Relaxed structures: Pm-3m YMg(110) on Im-3m W(100)

3 cells of YMg(110) on 6 of W(100), with [1-11] along [001]; the film is strained by +1.7% and −4.1% in the plane and +0.2% along its normal. The learned potential PET-MAD placed the film on the substrate, for up to three pairs of terminations. DFT then relaxed up to 6 Å on each side of the interface, with the rest of the substrate held and the rest of the film rigid, and the same atoms of each slab alone.

The interface (15 Mg, 48 W and 15 Y atoms), relaxed in r2SCAN+rVV10:
78
Lattice="6.3177 0 0 0 9.4765 0 0 0 38.4" pbc="T T F"
W 1.586 1.579 7.357
W 4.745 1.579 7.357
W 1.586 4.738 7.357
W 4.745 4.738 7.357
W 1.586 7.897 7.357
W 4.745 7.897 7.357
W 0.002 0.001 8.752
W 3.161 0.001 8.752
W 0.002 3.159 8.752
W 3.161 3.159 8.752
W 0.002 6.318 8.752
W 3.161 6.318 8.752
W 1.58 1.579 10.403
W 4.739 1.579 10.403
W 1.58 4.738 10.403
W 4.739 4.738 10.403
W 1.58 7.897 10.403
W 4.739 7.897 10.403
W 0 0 11.947
W 3.159 0 11.947
W 0 3.159 11.947
W 3.159 3.159 11.947
W 0 6.318 11.947
W 3.159 6.318 11.947
W 1.58 1.578 13.543
W 4.739 1.58 13.544
W 1.579 4.739 13.541
W 4.738 4.739 13.545
W 1.578 7.899 13.543
W 4.737 7.897 13.544
W 0 0.001 15.106
W 3.158 0 15.106
W 0.003 3.158 15.099
W 3.159 3.159 15.099
W 3.155 6.32 15.099
W 6.317 6.319 15.099
W 1.591 1.575 16.703
W 4.745 1.585 16.725
W 1.579 4.739 16.716
W 4.738 4.739 16.698
W 1.566 7.903 16.703
W 4.731 7.894 16.726
W 0.042 0.009 18.195
W 0.02 3.163 18.176
W 3.178 3.178 18.192
W 3.136 6.316 18.176
W 6.296 6.301 18.192
W 3.116 9.47 18.195
Mg 1.677 1.589 20.078
Mg 4.736 4.74 20.101
Mg 1.481 7.892 20.077
Y 4.827 1.635 20.234
Y 4.648 7.847 20.233
Y 1.577 4.74 20.281
Y 1.563 0.004 22.909
Mg 0.371 3.039 22.87
Mg 2.768 6.449 22.87
Y 3.523 3.226 23.005
Y 5.934 6.257 23.005
Mg 4.723 0.003 23.128
Mg 2.621 1.583 25.64
Y 5.78 1.583 25.64
Y 1.568 4.742 25.64
Mg 4.727 4.742 25.64
Mg 0.515 7.901 25.64
Y 3.674 7.901 25.64
Mg 0.521 3.157 28.269
Mg 2.627 6.316 28.269
Mg 4.733 9.475 28.269
Y 3.678 3.155 28.361
Y 5.784 6.314 28.361
Y 1.572 9.473 28.361
Y 5.791 1.574 30.876
Y 1.58 4.733 30.876
Y 3.686 7.892 30.876
Mg 2.635 1.575 31.028
Mg 4.741 4.734 31.028
Mg 0.529 7.893 31.028

The strained slab of Pm-3m YMg(110) alone (15 Mg and 15 Y atoms), relaxed in r2SCAN+rVV10:
30
Lattice="6.3177 0 0 0 9.4765 0 0 0 24" pbc="T T F"
Mg 2.63 1.58 6.61
Mg 4.736 4.738 6.61
Mg 0.524 7.897 6.61
Y 5.786 1.579 6.768
Y 1.574 4.738 6.768
Y 3.68 7.896 6.768
Y 1.567 0.003 9.277
Y 3.673 3.162 9.277
Y 5.779 6.321 9.277
Mg 4.728 0.004 9.375
Mg 0.517 3.163 9.375
Mg 2.623 6.322 9.375
Mg 2.615 1.589 12.002
Y 5.774 1.589 12.002
Y 1.562 4.748 12.002
Mg 4.721 4.748 12.002
Mg 0.509 7.906 12.002
Y 3.668 7.906 12.002
Mg 4.727 0.004 14.631
Mg 0.516 3.163 14.631
Mg 2.622 6.322 14.631
Y 1.566 0.002 14.723
Y 3.672 3.161 14.723
Y 5.778 6.32 14.723
Y 5.786 1.58 17.238
Y 1.574 4.739 17.238
Y 3.68 7.897 17.238
Mg 2.63 1.58 17.39
Mg 4.736 4.739 17.39
Mg 0.524 7.898 17.39
